Relaxed point defects in ZnCd3S4 (Pmn21)

Each is one defect in a periodic cell, named by the atoms that it adds and removes. Nearby atoms may have rearranged, and its site needn't be the most stable one. Unless it was free, the lattice is the bulk crystal's, which may come from another functional.

Cd in place of one S atom (Cd19S23Zn6, charge +3, atomic moments summing to 0.5 μB), relaxed in r2SCAN:
48
Lattice="0 7.0482 -6.638 8.1379 0 -6.638 -8.1379 -7.0482 -6.638" pbc="T T T"
S 0.001 -1.261 -17.559
Cd -0.005 1.052 -16.606
S -3.946 1.187 -14.317
S 4.049 1.249 -14.265
S 0.02 -6.057 -14.06
S 0.012 1.122 -14.065
S -1.872 -2.346 -13.961
S 1.935 -2.318 -14.015
S 6.223 4.758 -14.034
Zn 0.026 -1.09 -13.92
Cd -2.097 -4.885 -13.426
Cd -4.073 -1.14 -13.327
Cd -2.027 2.373 -13.215
Cd 2.06 2.364 -13.22
Cd -0.034 -2.968 -11.682
S -2.081 -4.726 -10.816
S 2.087 -4.741 -10.827
S -4.067 -0.951 -10.775
S 4.036 -0.998 -10.738
S 5.968 2.235 -10.673
S -2.188 2.33 -10.707
S 2.139 2.291 -10.707
S 4.124 6.013 -10.712
Zn -4.089 -5.911 -9.99
Cd -6.066 -2.349 -10.004
Cd 6.092 4.634 -9.964
Zn -4.054 1.203 -9.917
Zn 4.03 1.185 -9.921
Cd 2.071 4.747 -9.943
Cd 2.333 -2.464 -9.746
Cd -2.388 -2.444 -9.747
Cd -0.026 1.63 -9.722
S 3.957 1.17 -7.617
S 1.933 4.761 -7.401
S -1.94 -2.261 -7.342
S 1.907 -2.273 -7.34
S -0.028 1.051 -7.328
Cd -6.02 -4.843 -6.798
Zn -0.005 -1.156 -6.625
Cd -4.076 -1.058 -6.62
Cd 4.097 -1.144 -6.608
Cd -2.068 2.369 -6.565
Cd 2.008 2.374 -6.561
Zn 0.009 5.834 -6.638
S 0.017 -1.239 -4.314
S 2.17 2.279 -4.035
Cd -2.041 -2.257 -3.29
Cd -0.001 1.092 -3.346

Cd in place of one S atom (Cd19S23Zn6, charge -1, atomic moments summing to 0.5 μB), loosely relaxed in r2SCAN:
48
Lattice="0 7.0482 -6.638 8.1379 0 -6.638 -8.1379 -7.0482 -6.638" pbc="T T T"
S 0.042 -1.338 -17.645
Cd 0.118 1.06 -16.656
Cd -0.748 0.776 -14.16
S -3.609 1.259 -14.209
S 3.683 1.357 -14.148
S -1.99 -2.546 -14.047
S 1.927 -2.395 -14.046
S 6.215 4.785 -13.959
Cd -1.966 -4.932 -13.287
Zn -0.061 -1.493 -13.253
Cd -3.943 -1.07 -13.259
Cd 1.426 2.472 -13.273
Cd -1.263 3.039 -12.701
S -0.01 -1.264 -10.909
S -2.115 -4.78 -10.784
S 2.194 -4.74 -10.839
S -4.056 -1.003 -10.693
S 4.038 -1.029 -10.708
S 2.154 2.247 -10.718
S 6.004 2.22 -10.741
S 4.107 5.993 -10.667
S -2.214 2.316 -10.421
Cd -6.063 -2.376 -9.954
Cd 2.057 4.656 -9.955
Zn -3.954 -5.896 -9.878
Cd -2.056 -2.404 -9.921
Cd 2.021 -2.379 -9.915
Cd -0.004 1.109 -9.933
Zn 4.059 1.176 -9.947
Cd 6.145 4.648 -9.946
Zn -4.185 1.186 -9.835
S 4.045 1.18 -7.621
S -7.969 -6.075 -7.421
S 1.91 -2.125 -7.399
S -2.029 -1.973 -7.404
S -0.033 1.199 -7.354
S 2.039 4.79 -7.408
Cd -5.802 -4.814 -6.731
Zn -0.009 -1.006 -6.682
Cd -2.235 2.315 -6.674
Zn 0.084 5.807 -6.668
Cd 4.069 -1.114 -6.566
Cd -4.233 -0.993 -6.61
Cd 2.081 2.391 -6.571
S -0.007 -1.269 -4.319
S 2.224 2.217 -4.021
Cd 0.026 1.089 -3.334
Cd -2.087 -2.265 -3.192

Cd in place of one S atom (Cd19S23Zn6, charge -3, atomic moments summing to 0.5 μB), relaxed in r2SCAN:
48
Lattice="0 7.0482 -6.638 8.1379 0 -6.638 -8.1379 -7.0482 -6.638" pbc="T T T"
S 0.006 -1.083 -17.645
S 2.402 2.275 -17.228
Cd -0.013 1.41 -16.865
S -1.954 -2.066 -14.254
S -0.011 1.373 -14.312
S 1.949 -2.086 -14.247
S 4.122 1.216 -14.219
S -0.022 -5.991 -14.054
S 6.218 4.753 -14.036
Zn 0.017 -0.724 -13.352
Cd -4.076 -1.047 -13.329
Cd -2.1 2.303 -13.172
Cd 2.077 2.337 -13.201
Cd -1.903 -4.422 -13.135
Cd -0.01 -2.651 -11.643
S -3.913 -1.078 -10.786
S 5.962 2.312 -10.776
Cd 0.029 0.06 -10.684
S 2.054 2.117 -10.67
S 3.956 6.026 -10.715
S -2.408 -4.764 -10.618
S 4.056 -1.061 -10.572
S -1.915 2.138 -10.649
Cd -6.032 -2.25 -10.105
Cd 6.084 4.782 -10.1
Zn -3.884 1.089 -9.955
Cd 2.004 4.543 -9.983
Zn -4.244 -5.882 -9.864
Zn 4.052 1.186 -9.939
Cd 1.81 -2.2 -9.656
Cd -1.796 -2.204 -9.63
S 0.04 0.944 -7.561
S 4.204 1.368 -7.591
S -4.255 -5.699 -7.526
S 1.929 4.747 -7.415
S -1.978 -2.258 -7.086
S 1.997 -2.227 -7.115
Cd -1.896 2.274 -6.692
Cd 1.986 2.264 -6.698
Zn 0.011 5.891 -6.694
Cd 4.158 -0.974 -6.624
Cd -6.284 -4.44 -6.461
Cd -4.156 -1.085 -6.489
Zn 0.003 -1.109 -6.504
S -0.013 -1.202 -4.172
S 2.045 2.314 -4.133
Cd -2.061 -2.479 -3.345
Cd -0.061 1.174 -3.289

Zn in place of one S atom (Cd18S23Zn7, charge +2), relaxed in r2SCAN:
48
Lattice="0 7.0482 -6.638 8.1379 0 -6.638 -8.1379 -7.0482 -6.638" pbc="T T T"
S -0.006 -1.186 -17.587
Cd -0.257 1.071 -16.582
Zn 2.218 2.164 -16.052
S -3.992 1.209 -14.282
S 3.972 1.262 -14.314
S -0.062 -6.053 -14.081
S -1.894 -2.26 -14.077
S 1.934 -2.223 -14.037
S 0.055 1.055 -14.049
S 6.206 4.771 -14.011
Cd -2.052 -4.672 -13.335
Zn -0.009 -1.175 -13.28
Cd -4.054 -1.145 -13.349
Cd -1.999 2.387 -13.281
Cd 1.954 2.442 -13.05
S -0.025 -1.219 -10.956
S -2.21 -4.712 -10.79
S -4.065 -1.039 -10.784
S 4.06 -1.055 -10.732
S -2.033 2.324 -10.73
S 5.947 2.268 -10.741
S 4.068 6.02 -10.712
S 2.171 2.29 -10.605
Zn -4.078 -5.877 -10
Cd -6.12 -2.287 -9.961
Cd 6.088 4.681 -9.976
Cd -2.044 -2.353 -9.939
Cd 1.997 -2.254 -9.949
Zn -3.534 0.925 -9.869
Cd 0.064 1.091 -9.892
Zn 4.076 1.144 -9.916
Cd 2.045 4.739 -9.883
S 4.035 1.218 -7.601
S -1.934 -2.256 -7.414
S 1.93 -2.277 -7.393
S -0.033 1.016 -7.366
S 1.922 4.755 -7.352
Cd -6.15 -4.697 -7.298
Zn -0.01 -1.188 -6.62
Cd -4.054 -1.12 -6.623
Cd 4.084 -1.1 -6.605
Cd 2.004 2.332 -6.576
Cd -2.04 2.369 -6.627
Zn 0.007 5.853 -6.644
S 0.004 -1.269 -4.306
S 2.11 2.301 -4.005
Cd -0.072 1.075 -3.391
Cd -2.037 -2.3 -3.249

Zn in place of one S atom (Cd18S23Zn7, charge +4), relaxed in r2SCAN:
48
Lattice="0 7.0482 -6.638 8.1379 0 -6.638 -8.1379 -7.0482 -6.638" pbc="T T T"
S 0.043 -1.317 -17.671
Cd 0.05 1.125 -17.322
S -3.961 1.115 -14.371
S 3.94 1.197 -14.34
S 1.948 -2.353 -14.166
S -1.949 -2.342 -14.166
S -0.01 -6.067 -14.066
Cd -2.082 -4.748 -13.357
Cd -3.997 -1.155 -13.276
Zn 0.001 -1.8 -13.212
Cd -2.394 2.545 -13.117
Cd 2.322 2.573 -13.09
S -0.027 -1.243 -11.011
S 2.249 -4.766 -10.882
S 4.26 6.021 -10.918
S -2.127 -4.746 -10.801
S -4.071 -1.05 -10.779
S 3.922 -0.991 -10.842
S 5.922 2.197 -10.808
S -1.976 2.197 -10.675
S 1.894 2.228 -10.663
Zn -0.043 0.846 -10.167
Zn -4.011 -5.898 -10.077
Cd -6.063 -2.436 -10.075
Cd 6.164 4.596 -10.061
Cd 2.244 4.926 -10.104
Cd -2.079 -2.362 -9.978
Cd 2.001 -2.412 -10.016
Zn -4.055 1.138 -10.027
Zn 3.968 1.183 -10.019
Cd 0.06 3.37 -8.841
S -0.01 0.976 -7.701
S 4.065 1.168 -7.724
S 1.909 -2.282 -7.485
S -1.855 4.618 -7.547
S 1.932 4.666 -7.518
S -1.938 -2.271 -7.441
Cd -6.034 -4.802 -6.826
Cd 4.095 -1.142 -6.8
Zn -0.002 -1.262 -6.669
Cd -4.125 -1.124 -6.726
Cd -2.096 2.129 -6.663
Zn 0.022 5.837 -6.695
Cd 2.081 2.168 -6.593
S 0.004 -1.271 -4.348
S 2.129 2.166 -4.105
Cd -2.225 -2.226 -3.504
Cd -0.068 1.09 -3.337

Zn in place of one S atom (Cd18S23Zn7, charge -2), relaxed in r2SCAN:
48
Lattice="0 7.0482 -6.638 8.1379 0 -6.638 -8.1379 -7.0482 -6.638" pbc="T T T"
S 0.012 -1.223 -17.687
Cd 0.351 1.247 -16.551
Zn -0.227 0.62 -14.239
S -3.658 1.237 -14.235
S 3.716 1.35 -14.192
S -2.063 -2.59 -14.059
S 6.2 4.778 -14.053
S 1.834 -2.367 -14.047
Cd 1.308 2.58 -13.542
Cd -1.997 -4.954 -13.261
Cd -3.963 -1.087 -13.261
Zn -0.247 -1.403 -13.172
Cd -1.497 2.499 -12.955
S 2.382 -4.668 -10.982
S 2.139 2.264 -10.864
S -2.056 -4.813 -10.76
S -0.048 -1.338 -10.828
S 4.059 -0.977 -10.763
S 6.003 2.283 -10.773
S -4.061 -1.017 -10.692
S 4.092 5.998 -10.699
S -2.134 2.3 -10.459
Cd 2.075 -2.371 -9.967
Cd 0.057 1.078 -9.987
Zn 4.035 1.235 -10.01
Cd 2.049 4.625 -9.995
Zn -3.925 -5.889 -9.917
Cd -6.146 -2.299 -9.943
Zn -4.104 1.197 -9.86
Cd 6.176 4.716 -9.947
Cd -2.101 -2.451 -9.846
S 4.022 1.185 -7.669
S -8.011 -6.08 -7.464
S 1.915 -2.05 -7.447
S -0.055 1.152 -7.39
S 2.011 4.766 -7.441
S -2.047 -2.15 -7.32
Cd -5.844 -4.782 -6.868
Zn -0.07 -1.066 -6.689
Cd -4.25 -1.023 -6.687
Cd -2.232 2.316 -6.716
Zn 0.053 5.794 -6.702
Cd 4.094 -1.11 -6.598
Cd 2.049 2.36 -6.585
S 0.016 -1.219 -4.333
S 2.235 2.269 -4.035
Cd 0.021 1.134 -3.37
Cd -2.071 -2.276 -3.32

Zn in place of one S atom (Cd18S23Zn7, charge -4), loosely relaxed in r2SCAN:
48
Lattice="0 7.0482 -6.638 8.1379 0 -6.638 -8.1379 -7.0482 -6.638" pbc="T T T"
S -0.052 -1.041 -17.655
S 2.418 2.216 -17.164
Cd 0.002 1.446 -16.758
S -2.009 -2.023 -14.286
S 1.95 -2.055 -14.246
S 4.15 1.199 -14.212
S -0.014 1.316 -14.214
S -0.031 -5.962 -14.048
S 6.221 4.745 -14.05
Cd -4.125 -1.006 -13.335
Zn -0.025 -0.818 -13.271
Cd -2.152 2.293 -13.208
Cd 2.096 2.351 -13.215
Cd -1.742 -4.246 -12.973
Cd 1.687 -4.276 -12.934
Zn -0.002 -2.501 -11.537
S -4.057 -1.141 -10.811
S 6.001 2.337 -10.79
S 3.92 6.043 -10.757
S -1.929 2.083 -10.676
S 2.094 2.101 -10.677
S 4.242 -1.007 -10.583
Cd -0.029 -0.07 -10.609
S -2.407 -4.83 -10.544
Cd -6.155 -2.284 -10.091
Cd 6.041 4.806 -10.12
Zn -3.884 1.004 -9.951
Cd 2.023 4.516 -9.996
Cd 1.929 -2.165 -9.881
Zn 4.102 1.223 -9.901
Zn -4.27 -5.889 -9.799
Cd -1.856 -2.222 -9.777
S 0.072 0.931 -7.588
S 4.295 1.426 -7.556
S -4.365 -5.65 -7.475
S 1.895 4.739 -7.431
S -1.965 -2.285 -7.163
S 2.027 -2.241 -7.242
Cd 4.139 -0.949 -6.679
Cd 2.035 2.245 -6.725
Cd -1.867 2.257 -6.705
Zn -0.006 5.917 -6.697
Zn 0.031 -1.164 -6.583
Cd -4.118 -1.109 -6.488
S 0.027 -1.227 -4.232
S 2.032 2.289 -4.152
Cd -1.988 -2.542 -3.36
Cd -0.06 1.134 -3.284

Zn in place of one S atom (Cd18S23Zn7, charge +3, atomic moments summing to 0.6 μB), relaxed in r2SCAN:
48
Lattice="0 7.0482 -6.638 8.1379 0 -6.638 -8.1379 -7.0482 -6.638" pbc="T T T"
S 0.028 -1.325 -17.668
Cd 0.027 1.119 -17.353
S -3.997 1.116 -14.387
S 4.009 1.169 -14.353
S -1.918 -2.319 -14.156
S 1.956 -2.341 -14.152
S -0.023 -6.066 -14.071
S 6.175 4.69 -14.098
Cd -2.102 -4.743 -13.39
Cd -3.987 -1.148 -13.257
Zn 0.021 -1.776 -13.174
Cd -2.411 2.529 -13.155
Cd 2.374 2.552 -13.148
S -0.008 -1.191 -10.986
S 2.222 -4.768 -10.872
S 4.175 6.007 -10.857
S -2.144 -4.746 -10.825
S -4.062 -1.062 -10.753
S 3.991 -1.049 -10.83
S 5.944 2.206 -10.808
S -2.036 2.148 -10.74
S 1.988 2.17 -10.743
Zn -4.034 -5.899 -10.082
Cd -6.065 -2.428 -10.069
Zn -0.027 0.935 -10.14
Zn 4.002 1.144 -10.053
Cd 6.124 4.614 -10.066
Cd 2.177 4.803 -10.083
Cd -2.049 -2.359 -9.987
Cd 2.017 -2.394 -10.017
Zn -4.059 1.133 -10.038
Cd 0.035 3.39 -8.788
S -0.005 0.913 -7.673
S 4.036 1.187 -7.742
S -1.932 -2.301 -7.461
S 1.901 -2.297 -7.494
S 1.996 4.731 -7.448
Cd -6.052 -4.798 -6.819
Zn -0.007 -1.25 -6.677
Cd -4.089 -1.135 -6.712
Cd 4.04 -1.106 -6.749
Cd -2.051 2.179 -6.678
Zn 0.008 5.815 -6.711
Cd 2.044 2.221 -6.634
S 0.006 -1.239 -4.376
S 2.132 2.188 -4.128
Cd -2.156 -2.298 -3.46
Cd -0.048 1.088 -3.358

Zn in place of one S atom (Cd18S23Zn7, charge -1, atomic moments summing to 0.5 μB), relaxed in r2SCAN:
48
Lattice="0 7.0482 -6.638 8.1379 0 -6.638 -8.1379 -7.0482 -6.638" pbc="T T T"
S 0.014 -1.37 -17.714
Cd 0.07 1.027 -16.745
Zn -0.115 0.695 -14.265
S -3.629 1.267 -14.225
S 3.667 1.361 -14.16
S -1.983 -2.477 -14.067
S 1.955 -2.431 -14.073
S 6.195 4.761 -14.068
Cd -1.977 -4.874 -13.316
Zn -0.032 -1.468 -13.298
Cd -3.953 -1.056 -13.252
Cd 1.384 2.597 -13.184
Cd -1.487 2.614 -13.056
S 2.18 -4.748 -10.852
S -0.021 -1.249 -10.946
S -2.108 -4.759 -10.802
S 4.032 -1.016 -10.75
S 5.993 2.239 -10.763
S -4.065 -0.99 -10.693
S 2.142 2.282 -10.699
S 4.108 6.018 -10.709
S -2.207 2.289 -10.579
Cd -6.085 -2.36 -9.977
Cd 2.017 -2.376 -9.964
Cd -0.019 1.12 -9.959
Zn 4.06 1.181 -9.969
Cd 2.065 4.698 -9.955
Cd 6.125 4.663 -9.966
Zn -3.948 -5.874 -9.908
Cd -2.052 -2.373 -9.922
Zn -4.166 1.217 -9.841
S 4.045 1.197 -7.64
S -8.001 -6.072 -7.443
S -2.007 -2.09 -7.391
S 1.902 -2.101 -7.436
S -0.07 1.169 -7.384
S 2.035 4.793 -7.417
Cd -5.825 -4.84 -6.743
Cd -4.2 -1.005 -6.667
Zn -0.04 -1.04 -6.673
Cd -2.254 2.319 -6.693
Zn 0.043 5.79 -6.735
Cd 4.085 -1.114 -6.614
Cd 2.045 2.372 -6.608
S 0.01 -1.237 -4.324
S 2.222 2.23 -4.055
Cd 0.022 1.113 -3.356
Cd -2.078 -2.308 -3.327

Zn in place of one S atom (Cd18S23Zn7, charge -3, atomic moments summing to 0.5 μB), loosely relaxed in r2SCAN:
48
Lattice="0 7.0482 -6.638 8.1379 0 -6.638 -8.1379 -7.0482 -6.638" pbc="T T T"
S 0.016 -1.156 -17.644
S 2.332 2.218 -17.223
Cd -0.014 1.283 -16.788
S 1.958 -2.067 -14.262
S -1.971 -2.029 -14.279
S 4.117 1.224 -14.23
S -0.014 1.336 -14.239
S -0.023 -5.966 -14.03
S 6.212 4.765 -14.04
Cd -4.087 -1.01 -13.318
Zn 0.011 -0.798 -13.344
Cd -2.131 2.325 -13.192
Cd 2.087 2.36 -13.198
Cd -1.804 -4.308 -13.063
Zn -0.01 -2.489 -11.65
S -3.864 -1.106 -10.78
S 5.97 2.278 -10.79
Cd -0.005 0.09 -10.705
S -1.957 2.149 -10.664
S 2.06 2.118 -10.667
S 3.952 6.026 -10.73
S -2.338 -4.804 -10.589
S 3.992 -1.078 -10.567
Cd -5.987 -2.28 -10.115
Cd 6.06 4.741 -10.119
Zn -3.912 1.068 -9.967
Cd 1.995 4.548 -9.981
Zn 4.056 1.172 -9.918
Zn -4.208 -5.888 -9.837
Cd -1.681 -2.282 -9.678
Cd 1.693 -2.29 -9.712
S 0.055 0.956 -7.558
S 4.264 1.408 -7.577
S -4.301 -5.662 -7.507
S 1.931 4.757 -7.414
S 1.995 -2.216 -7.168
S -1.968 -2.243 -7.131
Cd -1.893 2.28 -6.711
Cd 2.024 2.263 -6.713
Zn 0.009 5.899 -6.694
Cd 4.147 -0.945 -6.648
Cd -4.143 -1.076 -6.487
Zn 0.011 -1.106 -6.513
Cd -6.366 -4.346 -6.409
S -0.029 -1.204 -4.177
S 2.08 2.289 -4.14
Cd -2.099 -2.462 -3.348
Cd -0.038 1.175 -3.277

One Cd vacancy (Cd35S48Zn12, charge -2), relaxed in r2SCAN:
95
Lattice="8.1379 7.0482 -6.638 -8.1379 7.0482 -6.638 0 14.0963 6.638" pbc="T T T"
S -0.002 13.057 -10.918
Cd -1.948 11.867 -9.976
Cd 1.944 11.867 -9.974
S -4.091 8.266 -7.623
S 4.088 8.266 -7.622
S -4.082 15.307 -7.624
S 4.079 15.307 -7.624
S -0.003 15.068 -7.546
S -0.001 8.051 -7.412
S -1.921 11.795 -7.405
S 1.919 11.794 -7.404
S -1.921 18.83 -7.405
S 1.926 18.828 -7.405
S -0.001 22.154 -7.399
Cd -4.067 12.962 -6.656
Zn 0 12.977 -6.662
Cd 4.067 12.962 -6.655
Cd -1.94 16.352 -6.704
Cd 1.936 16.351 -6.705
Zn 0.004 19.925 -6.656
Cd -2.038 9.383 -6.632
Cd 2.036 9.383 -6.632
Cd -6.139 9.345 -6.498
Cd 6.137 9.343 -6.497
Zn 0.003 27.01 -6.544
S -0.002 5.799 -4.304
S -0.002 12.861 -4.299
S -0.002 19.936 -4.308
S -4.055 6.029 -4.08
S 4.051 6.028 -4.08
S -2.136 9.319 -4.081
S 2.129 9.319 -4.081
S -4.093 13.078 -4.093
S 4.09 13.077 -4.093
S -6.006 16.385 -4.075
S -2.154 16.387 -4.113
S 2.143 16.387 -4.113
S 5.994 16.384 -4.075
S -4.07 20.14 -4.102
S 4.066 20.139 -4.102
S -2.149 23.474 -4.065
S 2.14 23.474 -4.065
S -6.071 9.257 -4.02
S 6.063 9.256 -4.019
Cd -0.006 15.214 -3.371
Cd -2.059 4.695 -3.287
Cd 2.054 4.697 -3.287
Cd -0.004 8.147 -3.317
Zn -4.136 8.277 -3.348
Zn 4.127 8.276 -3.348
Cd -6.093 11.639 -3.343
Cd 6.09 11.637 -3.342
Cd -2.064 11.752 -3.331
Cd 2.06 11.751 -3.333
Zn -4.067 15.28 -3.333
Zn 4.052 15.278 -3.332
Cd -6.096 18.816 -3.309
Cd -2.047 18.8 -3.325
Cd 2.044 18.8 -3.325
Cd 6.092 18.815 -3.31
Zn -4.062 22.349 -3.315
Cd -0.005 22.289 -3.328
Zn 4.051 22.347 -3.314
S -4.074 15.309 -0.99
S 4.07 15.309 -0.989
S 0 1.003 -0.797
S -0.002 8.037 -0.76
S -1.926 11.799 -0.772
S 1.931 11.797 -0.772
S -0.001 15.105 -0.804
S -6.216 18.855 -0.771
S -1.927 18.852 -0.774
S 1.933 18.851 -0.774
S 6.218 18.855 -0.772
S -1.923 4.718 -0.748
S 1.921 4.719 -0.748
Zn -0.001 5.819 0.02
Cd -2.033 9.368 0.012
Cd 2.029 9.366 0.011
Zn 0.005 12.9 -0.027
Cd -4.086 12.956 -0.02
Cd 4.091 12.956 -0.02
Cd -6.115 16.441 0.028
Cd -2.021 16.427 -0.004
Cd 2.018 16.426 -0.004
Cd 6.112 16.442 0.028
Zn 0.006 19.943 -0.004
Cd -4.078 20.03 0.019
Cd 4.082 20.031 0.02
S -0.002 12.881 2.312
S -0.002 5.805 2.352
S -2.15 16.374 2.537
S 2.141 16.375 2.537
Cd -0.006 8.135 3.322
Cd -0.005 15.22 3.33

One Zn vacancy (Cd36S48Zn11, charge -2), relaxed in r2SCAN:
95
Lattice="8.1379 7.0482 -6.638 -8.1379 7.0482 -6.638 0 14.0963 6.638" pbc="T T T"
S -0.004 12.87 -10.948
Cd -0.007 15.236 -9.989
Cd -2.064 11.777 -9.943
Cd 2.057 11.777 -9.942
S -4.072 8.248 -7.632
S 4.065 8.247 -7.633
S -4.081 15.305 -7.619
S 4.072 15.305 -7.619
S -0.003 8.054 -7.419
S -1.926 11.807 -7.403
S 1.921 11.807 -7.402
S -0.004 15.103 -7.421
S -1.93 18.847 -7.407
S 1.925 18.848 -7.407
S -0.003 22.154 -7.429
Cd -6.108 9.467 -6.653
Cd 6.1 9.466 -6.653
Cd -4.144 12.922 -6.672
Cd 4.141 12.922 -6.672
Zn -0.002 19.947 -6.668
Cd -2.035 9.383 -6.632
Cd 2.029 9.382 -6.633
Zn -0.002 12.895 -6.649
Cd -2.042 16.419 -6.648
Cd 2.034 16.419 -6.648
Zn 0.001 27.021 -6.649
S -0.004 5.823 -4.3
S -0.004 12.858 -4.307
S -0.003 19.931 -4.317
S -4.059 6.031 -4.103
S 4.051 6.031 -4.103
S -5.994 9.341 -4.085
S -2.148 9.322 -4.093
S 2.132 9.322 -4.093
S 5.979 9.339 -4.085
S -4.075 13.072 -4.098
S 4.066 13.072 -4.097
S -6.011 16.381 -4.098
S -2.152 16.378 -4.09
S 2.138 16.379 -4.09
S 5.996 16.381 -4.098
S -4.075 20.13 -4.103
S 4.068 20.131 -4.103
S -2.155 23.438 -4.09
S 2.143 23.439 -4.09
Cd -6.183 11.802 -3.353
Cd 6.173 11.799 -3.352
Zn -4.086 8.24 -3.314
Zn 4.065 8.24 -3.314
Cd -2.069 11.742 -3.314
Cd 2.059 11.743 -3.313
Cd -0.007 15.2 -3.34
Zn -4.098 15.273 -3.348
Zn 4.082 15.272 -3.346
Cd -6.101 18.788 -3.327
Cd -2.049 18.805 -3.323
Cd 2.043 18.806 -3.323
Cd 6.094 18.788 -3.327
Zn -4.089 22.337 -3.322
Cd -0.006 22.271 -3.325
Zn 4.075 22.338 -3.323
Cd -2.039 4.719 -3.206
Cd 2.03 4.721 -3.205
Cd -0.009 8.153 -3.218
S -4.074 15.318 -0.999
S 4.067 15.318 -0.998
S -0.003 1.025 -0.758
S -1.933 11.802 -0.764
S 1.929 11.801 -0.764
S -0.003 15.101 -0.786
S -1.92 18.848 -0.776
S 1.918 18.848 -0.776
S -6.217 18.852 -0.773
S 6.215 18.853 -0.774
S -1.898 4.773 -0.741
S 1.893 4.774 -0.739
S -0.006 7.99 -0.749
Cd -1.944 9.333 -0.035
Cd 1.934 9.331 -0.035
Zn -0.001 12.885 -0.015
Cd -4.074 12.969 -0.022
Cd 4.07 12.968 -0.021
Cd -6.126 16.426 -0.003
Cd -2.025 16.427 0.009
Cd 2.018 16.427 0.009
Cd 6.12 16.427 -0.003
Cd -4.066 20.018 -0.001
Zn -0.001 19.952 0.031
Cd 4.065 20.017 -0.001
S -0.007 5.812 2.237
S -0.004 12.888 2.328
S -2.147 16.392 2.544
S 2.135 16.392 2.546
Cd -0.009 8.053 3.257
Cd -0.006 15.23 3.339
